Relaxed structures from a DFT study of interstitial H in a stack of orthorhombic Hf0.5Zr0.5O2 between W(001) electrodes with 6.0 more O per nm²

They can include metastable forms and reference structures, such as a clean host or a free molecule. Learned potentials proposed many of the starting structures, and made any amorphous part.

A periodic cell (HHf30O136W78Zr30), relaxed in r2SCAN:
275
Lattice="11.3919 0 0 0.3881 11.6729 0 0.3466 0.543 26.3883" pbc="T T T"
W 0.48 3.252 0.039
W 9.306 4.97 0.009
W 2.331 5.991 0.007
W 6.74 6.903 0.038
W 4.099 8.745 0.043
W 8.524 9.48 0.025
W 9.977 0.46 0.129
W 2.996 1.531 0.101
W 7.077 4.601 1.54
W 6.322 9.172 1.55
W 7.769 0.112 1.59
W 0.776 0.977 1.582
W 5.224 2.016 1.569
W 9.603 2.734 1.596
W 2.673 3.779 1.574
W 11.447 5.473 1.579
W 4.501 6.49 1.567
W 8.928 7.242 1.578
W 1.938 8.237 1.567
W 10.725 9.906 1.57
W 3.782 10.985 1.582
W 4.866 4.195 3.146
W 6.707 6.868 3.143
W 9.976 0.549 3.208
W 3.02 1.501 3.19
W 7.421 2.364 3.175
W 0.435 3.246 3.183
W 9.255 5.03 3.164
W 2.276 5.975 3.157
W 11.104 7.742 3.167
W 4.134 8.686 3.162
W 8.542 9.543 3.162
W 1.556 10.459 3.176
W 5.973 11.383 3.16
W 4.487 6.415 4.636
W 0.811 1.03 4.724
W 5.233 1.93 4.733
W 9.621 2.805 4.731
W 2.647 3.722 4.665
W 7.054 4.595 4.696
W 11.45 5.502 4.707
W 8.891 7.302 4.69
W 1.92 8.212 4.669
W 6.335 9.111 4.682
W 10.746 10.01 4.699
W 3.782 10.918 4.675
W 7.78 0.12 4.759
W 9.952 0.641 6.336
W 3.051 1.433 6.33
W 7.403 2.355 6.348
W 0.455 3.303 6.347
W 4.845 4.18 6.296
W 9.233 5.038 6.282
W 2.267 5.962 6.271
W 6.656 6.831 6.252
W 11.085 7.761 6.268
W 4.107 8.646 6.293
W 8.593 9.569 6.306
W 1.607 10.452 6.291
W 5.974 11.287 6.315
W 4.44 6.442 7.639
W 2.685 3.721 7.667
W 3.782 10.814 7.741
W 0.767 0.996 7.809
W 8.755 7.232 7.802
W 1.744 8.058 7.79
W 6.41 9.082 7.781
W 10.822 10.118 7.762
W 5.383 1.869 7.917
W 9.693 2.964 7.943
W 7.121 4.638 7.88
W 11.31 5.735 7.926
W 8.143 11.527 8.121
O 6.179 0.725 9.304
O 8.392 3.865 9.342
O 9.867 6.388 9.283
O 11.813 11.43 9.339
O 10.599 9.071 9.449
O 1.689 1.756 9.504
O 2.76 4.24 9.506
O 4.229 6.692 9.544
O 7.772 7.826 9.524
O 5.511 9.252 9.513
O 8.86 1.028 9.553
O 6.329 5.212 9.738
O 3.366 10.629 9.682
O 1.776 8.198 9.798
O 4.887 2.841 9.852
O 10.666 2.983 9.853
O 0.63 5.55 9.909
O 8.233 10.477 9.97
Zr 3.685 8.51 10.441
Zr 8.124 5.891 10.458
Zr 10.173 10.821 10.536
Zr 1.072 3.66 10.592
Zr 4.438 4.869 10.582
Zr 11.329 7.416 10.552
Zr 2.121 11.843 10.758
Zr 8.903 2.472 10.914
Zr 7.024 9.155 10.955
Zr 5.257 1.294 11.072
O 7.097 1.892 11.87
O 8.248 4.335 11.936
O 9.792 6.488 11.877
O 3.678 6.681 11.901
O 10.615 9.042 11.924
O 6.232 11.128 11.899
O 0.606 11.189 11.936
O 1.247 1.928 12.018
O 2.879 4.115 11.966
O 5.18 8.78 11.962
O 3.425 0.515 12.062
O 7.294 7.263 12.106
O 2.781 9.65 12.19
O 9.245 0.365 12.261
O 5.595 5.035 12.4
O 1.077 7.369 12.428
O 0.465 4.652 12.462
O 10.057 2.72 12.616
O 8.157 9.7 12.623
O 4.877 2.474 12.741
Hf 2.138 5.769 13.138
Hf 5.36 6.979 13.146
Hf 4.561 10.41 13.145
Hf 9.968 4.721 13.207
Hf 9.164 8.031 13.202
Hf 0.932 9.341 13.153
Hf 7.845 11.682 13.21
Hf 11.084 1.087 13.277
Hf 2.907 2.419 13.27
Hf 6.625 3.503 13.262
O 7.26 1.731 14.431
O 3.665 6.537 14.444
O 5.169 8.732 14.418
O 0.671 11.028 14.448
O 6.06 11.236 14.422
O 1.209 1.861 14.533
O 2.76 4.051 14.527
O 8.157 4.242 14.479
O 9.676 6.375 14.464
O 10.584 8.854 14.468
O 3.383 10.488 14.84
O 6.106 6.103 14.907
O 7.897 8.107 14.921
O 1.643 8.441 14.927
O 9.947 1.118 15.01
O 3.647 1.42 14.976
O 10.584 3.81 15.038
O 1.011 5.803 14.957
O 8.519 10.824 14.995
O 5.54 3.501 15.084
Zr 5.543 1.446 15.736
Zr 3.503 8.427 15.734
Zr 6.829 9.661 15.713
Zr 8.88 2.685 15.759
Zr 1.054 3.792 15.817
Zr 4.384 5.015 15.79
Zr 7.959 6.106 15.756
Zr 11.342 7.316 15.766
Zr 10.402 10.764 15.784
Zr 2.374 11.984 15.807
O 7.35 1.924 17.01
O 8.241 4.436 17.03
O 9.775 6.613 17.019
O 3.776 6.788 17.036
O 5.306 8.947 16.995
O 10.706 9.094 17.021
O 0.81 11.298 17.009
O 6.2 11.432 16.99
O 1.361 2.12 17.091
O 2.882 4.293 17.118
O 2.856 9.496 17.43
O 3.148 0.39 17.548
O 4.903 2.418 17.527
O 10.06 2.728 17.526
O 0.424 4.806 17.54
O 5.593 5.073 17.513
O 7.329 7.115 17.508
O 1.127 7.384 17.511
O 8.027 9.721 17.468
O 9.792 11.768 17.545
Hf 11.131 1.169 18.307
Hf 6.63 3.485 18.271
Hf 9.915 4.745 18.297
Hf 5.448 7.06 18.315
Hf 9.046 8.149 18.285
Hf 0.988 9.412 18.262
Hf 4.604 10.473 18.28
Hf 7.887 11.728 18.254
Hf 3.03 2.417 18.364
Hf 2.133 5.82 18.377
O 7.258 1.724 19.548
O 10.574 8.892 19.544
O 0.695 11.053 19.521
O 6.121 11.197 19.531
O 1.242 1.841 19.648
O 8.154 4.201 19.563
O 9.627 6.402 19.568
O 3.676 6.494 19.615
O 5.14 8.72 19.553
O 2.689 4.02 19.708
O 9.971 1.16 20.028
O 5.447 3.489 19.972
O 10.628 3.8 20.005
O 6.11 6.113 20.036
O 7.887 8.162 20.023
O 1.658 8.431 19.95
O 3.417 10.464 20.014
O 8.55 10.789 19.997
O 3.715 1.411 20.059
O 0.97 5.807 20.099
Zr 5.604 1.426 20.796
Zr 8.924 2.695 20.841
Zr 11.301 7.375 20.819
Zr 10.404 10.79 20.789
Zr 4.408 4.949 20.921
Zr 7.93 6.148 20.888
Zr 3.467 8.456 20.869
Zr 6.867 9.693 20.883
Zr 2.419 11.985 20.857
Zr 0.989 3.786 21.024
O 8.264 4.46 22.137
O 9.815 6.645 22.148
O 5.317 8.981 22.138
O 10.706 9.162 22.134
O 0.85 11.213 22.055
O 6.242 11.477 22.102
O 7.43 1.958 22.192
O 3.764 6.805 22.204
O 1.435 2.077 22.293
O 5 2.579 22.408
O 10.339 2.901 22.404
O 2.92 4.311 22.376
O 1.231 7.563 22.413
O 5.753 5.16 22.486
O 8.153 9.844 22.537
O 9.838 11.976 22.479
O 7.363 7.277 22.585
O 2.881 9.53 22.569
O 3.651 12.089 22.59
O 0.489 5.002 22.673
Hf 11.128 1.145 23.229
Hf 3.261 2.358 23.384
Hf 6.657 3.535 23.381
Hf 9.93 4.815 23.365
Hf 2.151 6.065 23.395
Hf 5.479 7.08 23.407
Hf 9.119 8.219 23.43
Hf 0.98 9.498 23.366
Hf 4.64 10.48 23.43
Hf 7.925 11.797 23.401
O 9.336 6.378 24.643
O 10.774 8.805 24.643
O 6.28 11.031 24.606
O 0.961 11.297 24.586
O 5.137 3.813 24.726
O 8.268 3.876 24.683
O 3.786 6.129 24.738
O 5.062 8.641 24.679
O 4.184 1.288 24.936
O 6.98 1.673 24.861
O 10.26 1.816 24.861
O 1.546 7.51 24.943
O 9.119 11.09 24.884
O 2.075 2.851 25.005
O 6.386 6.209 25.031
O 10.928 4.49 25.097
O 7.976 8.649 25.084
O 3.288 10.308 25.071
H 1.746 5.196 25.482
W 5.23 4.89 26.284
W 6.272 12.065 26.287
W 7.772 2.901 26.364
W 11.575 8.243 26.381
W 1.906 10.936 26.385

A periodic cell (HHf30O136W78Zr30), relaxed in r2SCAN:
275
Lattice="11.3919 0 0 0.3881 11.6729 0 0.3466 0.543 26.3883" pbc="T T T"
W 5.028 4.265 0.043
W 9.354 4.947 0.025
W 6.771 6.849 0.049
W 4.129 8.726 0.045
W 8.534 9.446 0.026
W 3.051 1.541 0.099
W 0.496 3.218 0.076
W 2.261 5.963 0.104
W 10.001 0.425 0.163
W 6.346 9.129 1.549
W 7.803 0.07 1.596
W 0.814 0.953 1.578
W 5.264 1.966 1.591
W 9.641 2.702 1.612
W 2.709 3.758 1.583
W 7.136 4.571 1.586
W 11.489 5.436 1.598
W 4.521 6.438 1.558
W 8.974 7.211 1.578
W 1.962 8.2 1.562
W 10.754 9.876 1.571
W 3.811 10.963 1.576
W 10.009 0.521 3.221
W 3.054 1.473 3.196
W 7.459 2.327 3.196
W 0.467 3.22 3.201
W 4.9 4.157 3.177
W 9.293 5.004 3.186
W 2.308 5.944 3.179
W 6.734 6.838 3.152
W 11.133 7.711 3.18
W 4.161 8.663 3.161
W 8.571 9.513 3.169
W 1.586 10.432 3.172
W 6.002 11.349 3.164
W 4.515 6.387 4.634
W 0.843 1.001 4.724
W 5.264 1.896 4.745
W 9.651 2.775 4.746
W 2.679 3.693 4.676
W 7.087 4.567 4.713
W 11.479 5.477 4.721
W 8.918 7.276 4.694
W 1.949 8.187 4.669
W 6.362 9.082 4.683
W 10.777 9.986 4.703
W 3.812 10.888 4.678
W 8.198 11.763 4.766
W 9.977 0.616 6.343
W 3.08 1.404 6.338
W 4.869 4.154 6.311
W 9.259 5.017 6.295
W 2.292 5.941 6.286
W 6.682 6.806 6.26
W 11.114 7.739 6.28
W 4.135 8.619 6.294
W 8.618 9.549 6.315
W 1.637 10.429 6.295
W 6.002 11.26 6.32
W 7.43 2.329 6.361
W 0.479 3.278 6.358
W 4.465 6.418 7.641
W 2.702 3.693 7.677
W 0.794 0.979 7.801
W 8.779 7.22 7.801
W 1.771 8.051 7.793
W 6.429 9.052 7.782
W 10.845 10.1 7.763
W 3.813 10.777 7.752
W 5.401 1.848 7.915
W 7.136 4.626 7.887
W 11.332 5.719 7.937
W 9.712 2.949 7.952
W 8.166 11.518 8.121
O 6.187 0.711 9.311
O 8.409 3.861 9.35
O 9.878 6.381 9.292
O 11.834 11.423 9.341
O 1.71 1.762 9.502
O 2.771 4.246 9.508
O 4.247 6.689 9.548
O 7.767 7.829 9.51
O 10.604 9.068 9.458
O 5.512 9.258 9.509
O 8.875 1.028 9.555
O 6.34 5.2 9.742
O 3.373 10.63 9.69
O 1.78 8.196 9.804
O 4.892 2.838 9.851
O 10.678 2.973 9.869
O 0.644 5.552 9.924
O 8.245 10.476 9.974
Zr 3.689 8.505 10.436
Zr 8.129 5.895 10.455
Zr 10.185 10.824 10.532
Zr 1.082 3.66 10.59
Zr 4.445 4.869 10.579
Zr 11.334 7.417 10.554
Zr 2.122 11.846 10.754
Zr 8.907 2.475 10.915
Zr 7.023 9.161 10.948
Zr 5.256 1.296 11.066
O 7.097 1.892 11.868
O 8.245 4.34 11.937
O 9.792 6.493 11.88
O 3.675 6.685 11.901
O 10.61 9.047 11.927
O 6.228 11.129 11.894
O 0.606 11.194 11.937
O 1.244 1.931 12.017
O 2.88 4.118 11.965
O 5.179 8.784 11.96
O 3.424 0.523 12.066
O 7.295 7.271 12.103
O 2.78 9.654 12.195
O 9.246 0.368 12.265
O 5.594 5.044 12.406
O 1.073 7.378 12.436
O 0.465 4.654 12.472
O 10.048 2.728 12.628
O 8.146 9.706 12.63
O 4.879 2.477 12.745
Hf 2.136 5.775 13.134
Hf 5.357 6.989 13.142
Hf 4.555 10.417 13.136
Hf 9.965 4.731 13.205
Hf 9.16 8.041 13.199
Hf 0.928 9.351 13.152
Hf 7.84 11.69 13.202
Hf 11.08 1.095 13.273
Hf 2.906 2.427 13.265
Hf 6.626 3.51 13.255
O 7.261 1.743 14.428
O 3.658 6.553 14.441
O 5.166 8.746 14.415
O 0.668 11.041 14.448
O 6.052 11.256 14.415
O 1.201 1.879 14.529
O 2.758 4.065 14.52
O 8.148 4.26 14.479
O 9.672 6.388 14.463
O 10.576 8.87 14.467
O 3.38 10.502 14.84
O 6.096 6.122 14.914
O 7.894 8.12 14.927
O 1.632 8.457 14.932
O 9.945 1.132 15.015
O 3.635 1.437 14.982
O 10.572 3.828 15.047
O 1.008 5.816 14.962
O 8.507 10.84 14.996
O 5.539 3.516 15.084
Zr 5.536 1.461 15.721
Zr 3.496 8.442 15.726
Zr 6.818 9.676 15.702
Zr 8.87 2.698 15.752
Zr 1.049 3.807 15.806
Zr 4.378 5.03 15.782
Zr 7.953 6.119 15.752
Zr 11.331 7.331 15.76
Zr 10.391 10.779 15.778
Zr 2.36 11.996 15.797
O 7.337 1.937 17.008
O 8.223 4.448 17.03
O 9.762 6.626 17.015
O 3.762 6.803 17.031
O 5.296 8.958 16.99
O 10.689 9.11 17.014
O 0.795 11.313 17.005
O 6.18 11.448 16.98
O 1.341 2.134 17.085
O 2.869 4.307 17.099
O 2.843 9.51 17.425
O 3.128 0.408 17.546
O 4.893 2.433 17.523
O 10.039 2.746 17.53
O 0.414 4.816 17.543
O 5.572 5.09 17.524
O 7.317 7.123 17.514
O 1.107 7.404 17.513
O 8.004 9.741 17.468
O 9.776 11.78 17.55
Hf 7.863 11.751 18.247
Hf 11.11 1.187 18.3
Hf 3.019 2.432 18.341
Hf 6.615 3.5 18.266
Hf 9.903 4.755 18.289
Hf 5.434 7.079 18.312
Hf 9.026 8.17 18.27
Hf 0.973 9.434 18.253
Hf 4.589 10.493 18.265
Hf 2.122 5.841 18.358
O 5.131 8.748 19.547
O 10.55 8.924 19.529
O 0.678 11.082 19.511
O 6.092 11.23 19.522
O 7.238 1.749 19.551
O 1.215 1.881 19.646
O 8.13 4.237 19.567
O 9.627 6.426 19.558
O 3.659 6.527 19.603
O 2.68 4.05 19.67
O 9.946 1.194 20.027
O 5.432 3.513 19.974
O 10.595 3.826 20.015
O 7.876 8.182 20.019
O 1.631 8.464 19.953
O 3.399 10.493 19.998
O 8.514 10.817 19.994
O 3.685 1.447 20.055
O 0.969 5.841 20.099
O 6.087 6.146 20.059
Zr 5.576 1.452 20.799
Zr 11.265 7.406 20.794
Zr 10.37 10.826 20.763
Zr 2.398 12.011 20.845
Zr 8.882 2.719 20.853
Zr 4.388 4.974 20.899
Zr 7.936 6.162 20.864
Zr 3.454 8.489 20.852
Zr 6.837 9.714 20.868
Zr 0.991 3.789 20.97
O 0.798 11.269 22.033
O 8.216 4.494 22.149
O 9.788 6.672 22.146
O 5.29 9.009 22.134
O 10.652 9.211 22.113
O 6.216 11.499 22.096
O 7.382 1.994 22.205
O 3.736 6.847 22.195
O 1.386 2.108 22.3
O 2.871 4.335 22.313
O 4.958 2.594 22.414
O 10.26 2.91 22.436
O 1.166 7.634 22.413
O 5.685 5.159 22.516
O 2.836 9.571 22.544
O 8.103 9.839 22.528
O 9.788 11.989 22.471
O 11.816 5.014 22.606
O 7.349 7.279 22.581
O 3.616 12.106 22.564
Hf 11.065 1.18 23.237
Hf 2.038 6.091 23.268
Hf 0.934 9.602 23.319
Hf 3.217 2.378 23.385
Hf 6.602 3.545 23.419
Hf 9.892 4.821 23.379
Hf 5.5 7.093 23.371
Hf 9.107 8.24 23.428
Hf 4.596 10.505 23.433
Hf 7.888 11.791 23.397
H 4.069 4.976 24.538
O 10.827 8.764 24.609
O 6.246 11.008 24.602
O 0.944 11.325 24.57
O 4.958 3.827 24.721
O 8.263 3.858 24.672
O 3.633 5.903 24.651
O 9.335 6.366 24.662
O 4.987 8.579 24.663
O 9.065 11.002 24.844
O 4.084 1.256 24.896
O 6.945 1.664 24.873
O 10.181 1.776 24.887
O 2.076 2.987 25.01
O 6.311 6.154 25.044
O 1.501 7.201 24.981
O 11.031 4.517 25.087
O 7.958 8.604 25.082
O 3.278 10.295 25.063
W 6.309 12.006 26.31
W 7.795 2.877 26.369
W 11.545 8.223 26.381
W 1.918 10.896 26.383

A periodic cell (HHf30O136W78Zr30), relaxed in r2SCAN:
275
Lattice="11.3919 0 0 0.3881 11.6729 0 0.3466 0.543 26.3883" pbc="T T T"
W 9.753 0.235 0.026
W 7.367 2.361 -0.002
W 6.66 6.862 0.009
W 11.16 7.606 0.001
W 8.377 9.44 0.043
W 1.521 10.404 0.005
W 2.913 1.436 0.102
W 2.329 6.024 0.082
W 4.026 8.691 0.054
H 1.213 4.395 0.286
W 2.568 3.698 1.539
W 6.996 4.58 1.527
W 8.867 7.221 1.544
W 7.656 0.07 1.607
W 0.721 0.864 1.621
W 5.14 1.981 1.564
W 9.5 2.655 1.6
W 11.362 5.395 1.574
W 4.452 6.452 1.569
W 1.865 8.208 1.57
W 6.248 9.123 1.557
W 10.652 9.863 1.56
W 3.732 10.915 1.598
W 4.787 4.146 3.13
W 9.184 4.979 3.14
W 6.648 6.823 3.139
W 9.893 0.487 3.184
W 2.947 1.446 3.181
W 7.342 2.325 3.179
W 0.356 3.181 3.157
W 2.206 5.914 3.16
W 11.034 7.678 3.161
W 4.069 8.644 3.176
W 8.471 9.499 3.164
W 1.485 10.399 3.179
W 5.899 11.338 3.175
W 2.571 3.665 4.648
W 4.417 6.36 4.631
W 0.736 0.979 4.727
W 5.169 1.888 4.732
W 9.554 2.756 4.722
W 6.99 4.554 4.689
W 11.386 5.448 4.689
W 8.829 7.257 4.677
W 1.858 8.158 4.666
W 6.27 9.066 4.685
W 10.682 9.96 4.693
W 3.718 10.875 4.684
W 8.1 11.749 4.763
W 9.891 0.595 6.324
W 2.993 1.392 6.32
W 7.345 2.316 6.347
W 0.396 3.261 6.328
W 4.784 4.133 6.29
W 9.174 4.997 6.267
W 2.199 5.907 6.271
W 6.595 6.786 6.253
W 11.03 7.72 6.266
W 4.052 8.605 6.3
W 8.534 9.529 6.311
W 1.547 10.408 6.288
W 5.921 11.245 6.324
W 4.378 6.396 7.632
W 2.629 3.675 7.668
W 3.729 10.783 7.737
W 0.71 0.958 7.8
W 8.709 7.191 7.792
W 1.705 8.014 7.782
W 6.366 9.028 7.782
W 10.765 10.076 7.756
W 5.33 1.831 7.915
W 9.658 2.935 7.937
W 7.082 4.604 7.881
W 11.258 5.696 7.919
W 8.106 11.502 8.116
O 6.15 0.701 9.304
O 8.365 3.844 9.341
O 9.83 6.368 9.28
O 11.787 11.42 9.34
O 8.84 1.02 9.547
O 1.662 1.754 9.485
O 2.738 4.229 9.502
O 4.204 6.671 9.54
O 7.728 7.808 9.51
O 10.574 9.052 9.452
O 5.482 9.24 9.526
O 6.308 5.188 9.743
O 3.329 10.607 9.68
O 1.759 8.17 9.792
O 4.859 2.822 9.851
O 10.651 2.974 9.853
O 0.595 5.531 9.908
O 8.218 10.468 9.972
Zr 3.669 8.493 10.441
Zr 8.1 5.878 10.456
Zr 11.314 7.398 10.546
Zr 10.158 10.812 10.535
Zr 1.056 3.654 10.593
Zr 4.42 4.854 10.578
Zr 2.111 11.848 10.744
Zr 8.904 2.461 10.911
Zr 7.011 9.146 10.95
Zr 5.254 1.288 11.073
O 7.096 1.882 11.87
O 8.246 4.327 11.936
O 9.784 6.483 11.876
O 3.675 6.678 11.903
O 10.614 9.039 11.922
O 6.226 11.121 11.905
O 0.609 11.187 11.935
O 1.249 1.929 12.015
O 2.876 4.113 11.965
O 5.174 8.771 11.966
O 3.423 0.514 12.056
O 7.296 7.264 12.108
O 2.787 9.643 12.2
O 9.251 0.369 12.259
O 5.595 5.036 12.404
O 1.073 7.368 12.43
O 0.47 4.657 12.471
O 10.061 2.722 12.621
O 8.156 9.7 12.621
O 4.884 2.476 12.745
Hf 2.145 5.773 13.138
Hf 5.365 6.979 13.144
Hf 0.936 9.344 13.147
Hf 4.567 10.407 13.141
Hf 9.969 4.725 13.203
Hf 9.173 8.037 13.2
Hf 7.848 11.685 13.204
Hf 11.096 1.09 13.274
Hf 2.916 2.423 13.267
Hf 6.636 3.505 13.256
O 7.28 1.737 14.43
O 3.68 6.545 14.448
O 5.188 8.74 14.424
O 0.684 11.034 14.449
O 6.076 11.244 14.428
O 1.226 1.866 14.532
O 2.777 4.058 14.523
O 8.171 4.25 14.481
O 9.692 6.382 14.463
O 10.598 8.861 14.467
O 3.404 10.5 14.845
O 6.13 6.118 14.907
O 7.92 8.121 14.931
O 1.666 8.455 14.924
O 9.972 1.132 15.018
O 3.669 1.436 14.98
O 10.607 3.826 15.042
O 1.035 5.815 14.968
O 8.543 10.838 14.99
O 5.563 3.511 15.084
Zr 5.568 1.458 15.733
Zr 3.523 8.447 15.736
Zr 6.856 9.678 15.713
Zr 2.016 0.324 15.807
Zr 8.909 2.701 15.756
Zr 1.079 3.808 15.815
Zr 4.417 5.03 15.785
Zr 7.982 6.123 15.761
Zr 11.37 7.334 15.763
Zr 10.422 10.782 15.785
O 7.388 1.938 17.011
O 8.283 4.453 17.032
O 9.812 6.63 17.017
O 3.808 6.808 17.042
O 5.344 8.962 17.004
O 10.74 9.115 17.018
O 0.842 11.316 17.015
O 6.234 11.451 17.001
O 1.395 2.136 17.089
O 2.92 4.31 17.107
O 2.897 9.523 17.434
O 3.19 0.412 17.546
O 4.95 2.443 17.525
O 10.1 2.753 17.537
O 5.636 5.101 17.508
O 7.373 7.14 17.521
O 1.164 7.415 17.512
O 8.071 9.753 17.468
O 0.474 4.826 17.551
O 9.834 11.794 17.56
Hf 11.174 1.195 18.312
Hf 3.076 2.438 18.346
Hf 6.677 3.512 18.261
Hf 9.964 4.768 18.294
Hf 5.485 7.094 18.317
Hf 9.097 8.183 18.277
Hf 1.023 9.449 18.26
Hf 4.654 10.496 18.287
Hf 7.928 11.752 18.26
Hf 2.19 5.854 18.361
O 10.626 8.934 19.538
O 0.743 11.094 19.535
O 6.177 11.214 19.55
O 7.317 1.759 19.552
O 1.294 1.887 19.647
O 8.203 4.246 19.565
O 9.691 6.44 19.557
O 3.727 6.524 19.624
O 5.185 8.748 19.566
O 2.754 4.054 19.682
O 1.714 8.476 19.948
O 3.773 1.446 20.046
O 5.506 3.525 19.959
O 10.675 3.848 20.034
O 6.167 6.153 20.039
O 7.952 8.214 20.024
O 3.466 10.507 20.014
O 8.609 10.841 20.019
O 10.03 1.213 20.053
O 1.039 5.851 20.095
Zr 5.662 1.452 20.793
Zr 11.368 7.426 20.802
Zr 10.455 10.858 20.814
Zr 8.971 2.744 20.853
Zr 4.481 4.976 20.91
Zr 8.002 6.186 20.852
Zr 3.518 8.515 20.878
Zr 6.95 9.739 20.93
Zr 2.484 12.033 20.861
Zr 1.084 3.823 20.982
O 8.301 4.521 22.145
O 9.877 6.695 22.131
O 10.769 9.214 22.115
O 0.918 11.288 22.074
O 6.345 11.546 22.128
O 7.501 2.012 22.211
O 3.831 6.867 22.235
O 5.373 9.072 22.16
O 1.502 2.132 22.285
O 2.978 4.348 22.34
O 5.077 2.627 22.371
O 1.296 7.629 22.411
O 10.338 2.938 22.471
O 5.796 5.2 22.491
O 7.418 7.355 22.533
O 9.922 12.037 22.54
O 3.347 0.472 22.582
O 0.545 5.038 22.636
O 2.935 9.603 22.564
O 8.255 9.918 22.585
Hf 11.234 1.248 23.262
Hf 9.986 4.877 23.333
Hf 2.196 6.093 23.339
Hf 1.024 9.575 23.338
Hf 3.372 2.406 23.41
Hf 6.699 3.574 23.411
Hf 5.584 7.136 23.352
Hf 9.191 8.249 23.429
Hf 8.013 11.885 23.435
Hf 4.686 10.541 23.489
O 9.317 6.423 24.612
O 10.839 8.805 24.615
O 6.419 11.018 24.618
O 0.942 11.283 24.615
O 5.048 3.745 24.651
O 8.323 3.918 24.743
O 5.066 8.62 24.683
O 7.002 1.734 24.816
O 3.64 5.923 24.841
O 4.219 1.202 24.945
O 10.869 2.031 25.042
O 2.081 2.77 24.974
O 6.327 6.182 24.985
O 1.482 7.291 24.981
O 9.373 11.383 25.04
O 10.986 4.605 25.068
O 7.985 8.702 25.051
O 3.272 10.293 25.067
W 0.542 3.419 26.333
W 5.123 4.805 26.256
W 6.202 12.04 26.304
W 9.578 5.503 26.358
